Relaxed structures: amorphous Si50Ti25Zr25 oxide

A learned potential made each cell by melting and quenching, and DFT then relaxed it at 0 K.

A cell of the glass, with its volume free (O66Si17Ti8Zr8), relaxed in r2SCAN+rVV10:
99
Lattice="11.0634 0 0 0 11.0634 0 0 0 11.0634" pbc="T T T"
O 1.124 0.773 0.087
O 5.834 0.803 0.053
O 0.713 6.551 0.176
Zr 8.221 6.704 0.167
O 3.467 10.743 0.27
O 10.226 2.944 0.669
O 1.954 3.899 0.785
Si 5.355 2.15 0.858
O 1.597 8.871 1.011
O 8.659 0.786 1.244
O 6.821 7.38 1.377
Zr 10.88 1.153 1.453
O 3.881 2.212 1.543
O 4.51 8.46 1.617
O 9.503 6.442 1.676
O 6.522 2.302 1.999
Si 2.525 3.007 2.028
Si 7.562 1.073 2.388
Si 5.577 7.468 2.355
O 1.302 2.089 2.502
Zr 2.747 9.076 2.598
O 6.651 10.839 2.74
O 5.065 6.017 2.826
O 0.088 10.647 2.801
O 3.016 4.095 3.174
Si 9.785 7.012 3.15
O 11.027 8.048 3.187
O 8.531 7.969 3.52
O 3.889 10.449 3.463
O 2.921 7.257 3.671
O 8.329 1.481 3.775
O 5.963 8.299 3.764
Si 0.14 9.51 3.923
Ti 3.744 5.486 3.993
O 9.977 5.954 4.397
Zr 5.589 10.402 4.367
O 1.695 9.287 4.468
Si 7.367 7.922 4.605
O 7.181 6.465 5.195
O 10.279 9.739 5.204
Si 7.813 1.568 5.32
O 6.264 0.997 5.457
O 4.968 4.798 5.486
Ti 2.33 7.696 5.537
O 7.501 9.321 5.453
O 2.51 5.581 5.567
O 7.865 3.134 5.709
O 4.111 7.292 6.09
Ti 10.299 6.186 6.176
O 0.684 7.258 6.164
O 8.723 0.604 6.257
Zr 6.985 4.75 6.277
O 5.116 9.893 6.35
Ti 9.022 9.885 6.466
Ti 3.797 5.301 6.829
O 9.264 7.847 6.81
O 11.013 4.658 6.864
O 2.593 8.88 7.174
O 3.808 1.333 7.272
O 8.537 5.631 7.34
Ti 5.344 0.37 7.459
O 6.679 7.629 7.691
Zr 4.804 8.39 7.737
O 1.325 2.518 7.809
O 3.531 3.822 7.803
Si 8.212 7.172 7.886
O 6.317 4.166 8.087
O 0.072 9.698 8.079
Si 2.923 2.36 8.156
Si 0.444 3.846 8.177
O 6.76 0.961 8.343
O 4.332 6.293 8.378
Si 1.654 9.378 8.376
O 8.68 9.879 8.418
O 4.926 10.211 8.843
O 2.185 10.743 9.013
O 10.24 3.452 9.092
O 1.386 4.844 9.07
Si 10.064 9.902 9.316
O 8.698 7.28 9.406
O 1.722 8.195 9.5
O 3.082 1.924 9.731
Ti 6.762 4.024 9.806
O 4.837 8.038 9.943
Zr 7.783 0.403 10.04
Si 4.778 6.427 9.95
O 9.841 0.256 10.056
O 8.025 2.544 10.09
O 6.279 5.859 10.261
Si 2.49 0.525 10.366
Si 9.401 3.381 10.465
O 10.479 8.843 10.514
O 8.503 4.77 10.648
Ti 1.906 5.268 10.746
O 7.178 9.703 10.731
O 5.455 3.354 10.815
O 3.621 5.875 10.903
Si 0.847 8.125 10.883
Zr 5.212 9.793 10.963

A cell of the glass, with its volume free (O66Si16Ti8Zr9), relaxed in r2SCAN+rVV10:
99
Lattice="10.9116 0 0 0 10.9116 0 0 0 10.9116" pbc="T T T"
O 5.812 5.785 0.003
Ti 10.763 2.739 0.272
Si 6.281 7.343 0.308
O 2.603 8.566 0.342
O 1.677 2.466 0.45
Si 2.748 1.31 0.68
O 9.033 9.777 0.72
O 10.644 7.582 0.887
O 7.76 1.218 1.345
O 2.074 10.91 1.346
O 3.899 4.407 1.425
O 3.946 1.789 1.64
Si 2.614 9.418 1.732
O 1.622 6.516 1.822
O 6.307 7.675 1.877
O 10.241 2.737 2.008
O 6.185 3.089 2.234
Si 4.576 3.134 2.264
O 4.088 9.519 2.321
Si 9.148 9.869 2.354
Si 0.32 7.568 2.452
Si 7.015 1.739 2.67
O 1.521 8.8 2.824
O 10.05 0.233 2.949
O 7.735 9.79 3.038
Zr 2.865 5.302 3.077
O 10.081 8.731 3.056
O 8.153 6.082 3.23
O 5.928 0.722 3.282
Si 9.797 1.849 3.257
Zr 5.785 9.631 3.347
O 4.361 6.435 3.421
Ti 6.308 6.418 3.524
O 10.774 6.472 3.553
O 8.25 2.073 3.698
O 4.064 3.607 3.722
Si 9.398 5.929 4.233
O 1.524 4.405 4.272
O 10.895 2.137 4.417
O 6.264 4.907 4.55
O 6.306 7.872 4.606
Zr 0.361 9.93 4.698
O 9.812 4.444 4.751
Si 0.301 3.648 4.968
O 5.085 9.92 5.308
Ti 5.216 3.821 5.513
O 1.971 10.775 5.543
O 4.682 2.023 5.621
O 9.068 6.745 5.601
O 0.494 8.364 5.81
O 9.978 10.801 5.9
O 6.996 0.804 6.224
O 3.949 4.901 6.187
Ti 5.233 0.564 6.397
Ti 5.834 8.479 6.398
O 7.863 9.027 6.393
O 0.573 3.438 6.558
O 4.436 7.452 6.764
Si 8.465 7.553 6.818
O 6.49 3.68 7.006
Zr 8.493 10.841 7.141
Si 2.117 10.83 7.152
Si 3.794 6.053 7.31
O 7.008 6.982 7.354
O 2.245 6.361 7.587
O 3.573 0.497 7.694
O 0.988 0.969 7.742
Zr 0.876 7.809 7.707
Si 1.141 2.596 7.8
O 2.15 9.366 7.814
O 5.686 9.784 7.773
O 9.605 7.798 7.95
O 2.724 2.843 7.999
O 5.37 1.745 8.305
Si 6.735 2.694 8.279
O 8.748 5.182 8.326
O 7.96 1.612 8.509
O 4.718 5.597 8.6
Si 3.808 1.977 8.865
Zr 6.903 5.593 8.963
O 0.327 3.211 9.061
O 8.744 10.01 9.063
Ti 10.244 4.801 9.223
O 0.278 6.329 9.421
Zr 4.739 9.967 9.528
O 6.793 3.683 9.553
O 0.56 8.648 9.649
O 4.12 3.19 9.965
O 3.387 0.826 10.098
Zr 9.559 8.399 10.088
O 7.708 7.23 10.325
O 5.272 8.263 10.344
Zr 8.134 0.551 10.449
Ti 4.153 4.905 10.438
O 2.663 5.848 10.397
O 6.15 10.884 10.357
O 9.995 1.324 10.536
O 9.838 4.371 10.864
Ti 1.443 7.154 10.858

A cell of the glass, with its volume free (O68Si17Ti9Zr8), relaxed in r2SCAN+rVV10:
102
Lattice="10.9164 0 0 0 10.9164 0 0 0 10.9164" pbc="T T T"
Si 3.643 0.211 0.016
O 4.639 1.496 0.122
Si 9.296 0.145 0.22
O 10.189 1.64 0.265
Si 0.597 8.881 0.429
Si 4.844 3.043 0.468
Si 8.975 6.999 0.482
O 10.393 7.749 0.63
O 0.041 10.395 0.615
O 7.743 8.03 0.769
Zr 9.537 3.62 0.906
O 5.712 6.14 0.892
O 6.398 3.157 0.954
Zr 5.678 8.264 1.039
O 9.049 5.557 1.17
O 2.661 0.291 1.286
O 2.053 5.805 1.398
Zr 0.994 1.395 1.458
O 0.518 3.566 1.495
O 1.726 8.527 1.526
O 3.946 3.771 1.619
O 8.633 10.726 1.683
Si 2.349 7.23 2.229
O 3.98 7.401 2.186
O 8.501 2.956 2.409
Si 6.897 3.044 2.514
Zr 4.786 5.4 2.706
O 6.161 8.902 2.833
O 10.739 0.828 2.921
Ti 1.753 4.268 2.853
Si 9.432 10.814 3.073
O 6.34 1.707 3.285
O 1.844 2.381 3.286
O 6.335 4.357 3.279
O 9.919 9.326 3.49
O 3.198 4.927 3.733
O 1.808 7.094 3.759
O 0.46 4.934 3.923
O 8.472 0.452 4.259
Si 5.789 8.567 4.359
O 5.492 6.91 4.508
Si 7.215 1.373 4.623
Si 0.778 6.295 4.77
O 4.38 9.205 4.784
Si 1.823 1.91 4.865
Si 10.584 8.906 4.9
O 10.421 7.288 4.968
O 1.224 9.302 5.038
O 2.934 0.775 5.128
O 7.697 2.846 5.147
O 7.033 8.937 5.348
O 0.403 1.389 5.501
O 2.238 3.283 5.622
O 6.453 0.628 5.848
Zr 2.918 9.863 5.875
O 6.792 5.35 6.016
O 9.81 9.79 6.049
Si 5.479 6.31 6.073
Si 6.915 3.758 6.228
O 1.227 5.917 6.307
O 5.404 3.108 6.401
O 4.166 5.431 6.356
Ti 7.943 9.713 6.718
Ti 3.5 3.781 6.783
Ti 10.705 0.557 6.978
O 5.451 7.536 7.119
Ti 5.189 1.215 7.172
O 4.421 10.435 7.338
O 8.868 0.607 7.487
O 3.51 1.957 7.546
O 7.864 3.591 7.54
O 9.795 5.544 7.504
O 1.132 10.297 7.556
Si 0.341 6.212 7.675
O 8.502 8.276 7.652
O 2.841 8.498 7.719
O 0.259 7.833 7.76
O 0.385 1.773 8.25
O 2.558 4.004 8.324
Si 1.36 8.862 8.31
O 6.757 9.782 8.323
Zr 4.791 8.794 8.501
O 6.162 1.627 8.558
Ti 8.462 5.135 8.672
O 6.648 5.458 8.748
Zr 8.097 1.918 8.833
Ti 2.101 2.048 8.877
O 0.931 5.75 9.138
Ti 7.896 8.604 9.334
O 2.741 0.447 9.588
O 3.756 6.491 9.659
O 8.889 3.754 9.818
O 8.741 6.741 9.769
O 6.068 7.826 9.84
O 1.348 8.831 9.909
Ti 5.421 5.843 9.985
O 9.094 9.794 10.003
O 4.605 4.088 10.134
Zr 2.415 4.953 10.164
O 7.993 0.996 10.498
O 2.016 2.884 10.504
O 4.518 9.716 10.762

A cell of the glass, with its volume free (O66Si17Ti8Zr8), relaxed in r2SCAN+rVV10:
99
Lattice="11.1517 0 0 0 11.1517 0 0 0 11.1517" pbc="T T T"
Zr 4.121 10.322 0.046
Ti 1.793 1.532 0.062
Si 5.034 2.366 0.055
O 9.567 6.604 0.089
Si 6.216 7.115 0.603
O 4.78 8 0.56
O 0.933 5.304 0.667
O 6.129 5.544 0.709
O 2.075 10.936 0.802
O 0.07 1.532 0.89
O 8.874 8.915 0.914
O 2.297 3.014 0.963
O 8.573 3.454 0.956
Zr 8.398 1.424 1.081
Si 0.989 9.759 1.261
O 4.958 3.128 1.441
Zr 9.948 5.154 1.35
Si 1.642 4.296 1.699
O 5.005 10.165 1.831
Zr 6.693 4.018 1.887
O 10.773 10.247 2.005
O 6.61 7.822 2.08
Si 5.181 8.598 2.132
O 1.882 8.858 2.264
Si 9.282 9.597 2.285
O 0.284 3.597 2.431
Si 0.1 1.959 2.456
O 8.153 10.787 2.55
O 7.04 1.812 2.666
O 8.294 5.313 2.656
O 2.505 4.936 2.873
O 10.848 6.218 2.903
O 9.719 1.795 2.99
O 4.213 8.006 3.244
O 1.078 1.139 3.432
Si 2.757 8.652 3.646
O 9.362 8.655 3.561
Si 7.164 0.509 3.669
O 6.136 4.428 3.748
Ti 10.251 7.237 4.298
O 5.869 10.971 4.26
O 2.04 7.43 4.429
O 3.045 10.023 4.401
Ti 7.91 5.074 4.491
Ti 1.958 5.623 4.499
Si 9.332 2.012 4.631
O 8.708 3.472 4.779
O 8.209 0.882 4.882
Si 0.895 0.836 5.074
O 8.967 6.35 5.124
Zr 4.165 0.259 5.42
O 10.738 1.814 5.391
O 4.883 2.183 5.363
O 0.449 5.028 5.401
Zr 5.03 4.091 5.459
O 3.306 5.069 5.481
O 0.35 10.512 5.461
O 2.308 1.117 5.738
O 11.07 7.964 5.756
O 6.657 5.45 5.896
Si 11.092 9.363 6.534
Si 0.092 4.513 6.908
O 4.604 10.295 7.031
O 9.587 9.692 7.076
O 9.712 4.079 7.211
O 1.039 3.214 7.257
O 5.29 4.252 7.549
O 8.015 7.476 7.458
Zr 6.637 6.102 7.809
O 0.926 9.266 7.831
O 3.478 2.408 7.968
O 0.404 5.661 8.009
Si 8.534 8.889 7.998
O 5.333 7.627 8.227
O 7.248 9.907 8.205
O 5.973 1.695 8.265
Si 4.957 2.922 8.421
Ti 5.205 9.393 8.422
Si 2.012 2.83 8.469
Ti 9.086 3.859 8.925
O 8.626 2.143 9.022
O 7.657 4.958 9.052
Zr 7.334 0.625 9.314
O 9.299 8.613 9.429
Ti 1.614 8.703 9.422
O 1.46 1.62 9.453
O 2.11 4.123 9.463
O 3.356 9.377 9.533
O 1.777 7 9.72
Ti 0.865 5.376 9.761
O 4.894 3.394 9.972
O 5.643 10.475 9.981
O 10.408 4.344 10.138
O 7.202 7.599 10.568
O 8.589 0.144 10.821
Si 8.798 7.945 10.803
O 3.868 1.213 11.018
O 0.679 9.105 10.973
O 6.543 1.675 11.107

A cell of the glass, with its volume free (O66Si16Ti8Zr9), relaxed in r2SCAN+rVV10:
99
Lattice="11.1244 0 0 0 11.1244 0 0 0 11.1244" pbc="T T T"
O 8.7 6.48 0.108
Ti 5.639 6.339 0.214
O 2.297 1.389 0.296
O 2.123 5.951 0.396
O 3.665 10.281 0.368
Zr 7.573 10.684 0.356
O 4.59 7.658 0.483
O 4.548 4.976 0.615
O 9.407 9.38 0.646
Ti 0.096 9.309 0.823
Si 0.798 6.586 1.04
O 6.873 8.888 1.092
O 8.702 0.959 1.268
Si 10.46 3.795 1.325
Si 3.137 5.152 1.385
O 11.007 5.332 1.549
O 4.533 2.014 1.627
Si 2.926 2.123 1.589
O 2.536 3.683 1.625
Zr 8.398 7.678 1.588
Zr 4.765 9.346 1.698
O 6.67 6.238 1.81
O 8.941 3.602 1.923
O 1.089 7.887 2.017
O 0.108 2.59 2.083
O 6.027 10.985 2.097
Si 8.434 2.112 2.344
O 0.29 10.359 2.349
Si 5.569 1.325 2.676
O 3.155 6.048 2.741
O 6.89 2.266 2.753
O 9.899 8.021 2.946
O 2.384 1.438 2.993
O 3.195 9.303 2.965
O 5.129 7.831 3.203
Si 6.18 6.615 3.345
Zr 0.416 1.101 3.439
O 9.264 1.526 3.714
Ti 3.156 7.651 3.676
O 7.6 7.327 3.77
Ti 0.282 8.927 3.781
O 4.84 1.196 4.092
O 10.202 5.697 4.186
O 5.704 5.431 4.28
O 3.026 4.064 4.74
Ti 9.204 7.159 4.698
O 1.563 7.995 4.73
O 0.389 10.539 4.775
Zr 3.299 2.139 4.977
O 1.077 2.026 5.159
Si 8.879 1.918 5.298
O 9.103 3.513 5.293
O 10.153 8.583 5.283
O 3.837 7.208 5.376
O 7.323 1.625 5.585
Si 9.878 4.877 5.564
Zr 4.285 5.186 5.699
O 5.023 3.152 6.009
O 9.958 1.151 6.197
O 8.946 6.058 6.224
O 0.108 4.493 6.343
Si 6.316 2.393 6.612
Zr 10.662 10.086 6.659
O 3.213 1.337 6.782
O 2.997 9.884 6.815
Zr 2.469 7.97 6.868
Ti 0.503 2.171 7.015
O 2.431 5.765 6.995
O 8.767 9.972 7.228
O 7.208 3.613 7.263
O 5.703 5.892 7.281
O 0.952 0.391 7.541
Si 1.197 4.873 7.543
O 0.661 8.655 7.467
Si 2.624 0.1 7.592
O 6.55 8.47 7.726
O 1.714 3.338 7.767
O 5.988 1.413 7.864
Si 5.517 7.301 8.171
O 3.992 7.723 8.242
O 10.376 2.708 8.281
Si 7.942 9.116 8.313
Ti 6.919 4.872 8.496
O 0.369 5.617 8.701
O 8.912 7.84 8.669
O 8.778 4.737 9.108
O 2.965 0.12 9.166
Ti 6.535 2.003 9.51
Si 9.505 3.261 9.495
O 6.208 6.588 9.526
O 6.066 3.843 9.645
Zr 9.905 6.511 9.608
O 7.68 10.016 9.615
O 8.33 2.188 9.771
Si 2.517 11.062 10.702
O 6.16 0.865 10.761
O 10.384 3.618 10.821
O 1.073 10.262 10.78
O 0.051 7.466 10.994

A cell of the glass, with its volume free (O68Si17Ti9Zr8), relaxed in r2SCAN+rVV10:
102
Lattice="11.1724 0 0 0 11.1724 0 0 0 11.1724" pbc="T T T"
O 7.753 8.778 0.08
Zr 3.041 5.662 0.313
O 9.467 6.768 0.279
O 11.104 1.089 0.518
Ti 6.886 10.673 0.494
O 5.904 0.959 0.754
Si 9.011 8.223 0.922
O 10.399 9.042 0.901
Si 0.088 2.588 1.112
O 3.565 11.115 1.245
O 8.527 0.198 1.322
Zr 0.669 7.7 1.425
O 5.662 7.606 1.618
O 4.404 4.946 1.674
O 9.859 2.985 1.864
O 2.196 8.693 1.94
O 1.719 5.758 2.004
O 1.342 2.705 2.113
O 8.529 7.901 2.426
O 6.066 10.09 2.435
Ti 5.341 0.837 2.496
O 4.262 2.463 2.557
Ti 2.875 10.183 2.726
Zr 8.797 1.633 2.826
Si 5.702 8.568 2.902
Si 4.481 4.026 2.992
O 1.502 0.01 3.069
O 6.812 1.567 3.163
O 10.973 7.306 3.178
Zr 2.434 1.781 3.459
O 4.153 8.597 3.538
Si 1.793 5.366 3.613
Si 9.435 7.173 3.569
O 3.975 0.253 3.75
O 3.033 4.253 3.814
O 9.07 5.612 3.788
O 10.244 1.148 4.045
O 5.745 3.991 4.014
O 6.563 7.979 4.134
O 0.459 4.705 4.268
O 2.29 6.745 4.353
O 8.318 3.241 4.607
Si 3.393 7.824 4.803
O 9.083 7.954 4.946
Ti 9.89 4.506 4.952
O 7.595 10.195 4.968
Si 6.741 3.227 5.109
O 1.512 1.831 5.169
Si 7.614 8.582 5.208
Si 11.169 1.303 5.354
O 2.729 9.153 5.537
O 6.328 1.723 5.65
O 4.478 7.136 5.741
Ti 6.598 11.164 6.142
O 10.524 2.58 6.208
O 11.099 11.133 6.215
O 9.894 5.572 6.377
O 5.133 10.039 6.397
O 6.513 4.094 6.48
O 7.184 8.112 6.719
Si 3.555 9.863 6.776
O 3.055 0.143 7.258
O 9.758 8.895 7.302
Ti 10.127 7.081 7.511
Zr 5.39 7.382 7.493
O 7.638 10.886 7.529
Si 10.381 2.595 7.844
O 4.471 2.861 7.85
Si 5.656 3.996 7.869
O 3.644 8.604 7.901
Ti 10.822 10.4 7.858
O 8.86 3.09 7.991
O 5.16 5.53 8.097
O 0.539 7.058 8.196
O 1.158 9.66 8.3
O 0.286 3.674 8.429
Ti 3.482 1.449 8.494
O 10.517 1.13 8.578
Zr 8.013 9.285 8.728
O 8.823 7.1 8.925
O 6.595 3.581 9.133
O 6.225 8.342 9.108
O 2.025 2.05 9.343
Zr 2.087 8.163 9.26
Si 8.158 3.356 9.429
O 9.831 10.003 9.493
Si 1.311 3.478 9.686
O 4.226 0.488 9.801
O 2.524 4.523 9.96
O 8.897 4.68 9.991
O 7.537 10.92 10.026
Si 8.5 6.182 10.27
O 8.548 2.199 10.445
O 4.103 7.046 10.442
O 2.65 9.608 10.468
Zr 9.551 0.507 10.614
O 6.944 6.297 10.667
O 1.502 6.994 10.86
Ti 5.779 7.7 10.941
Si 3.889 10.52 10.921
O 0.397 3.559 11.018
O 5.247 9.629 11.089
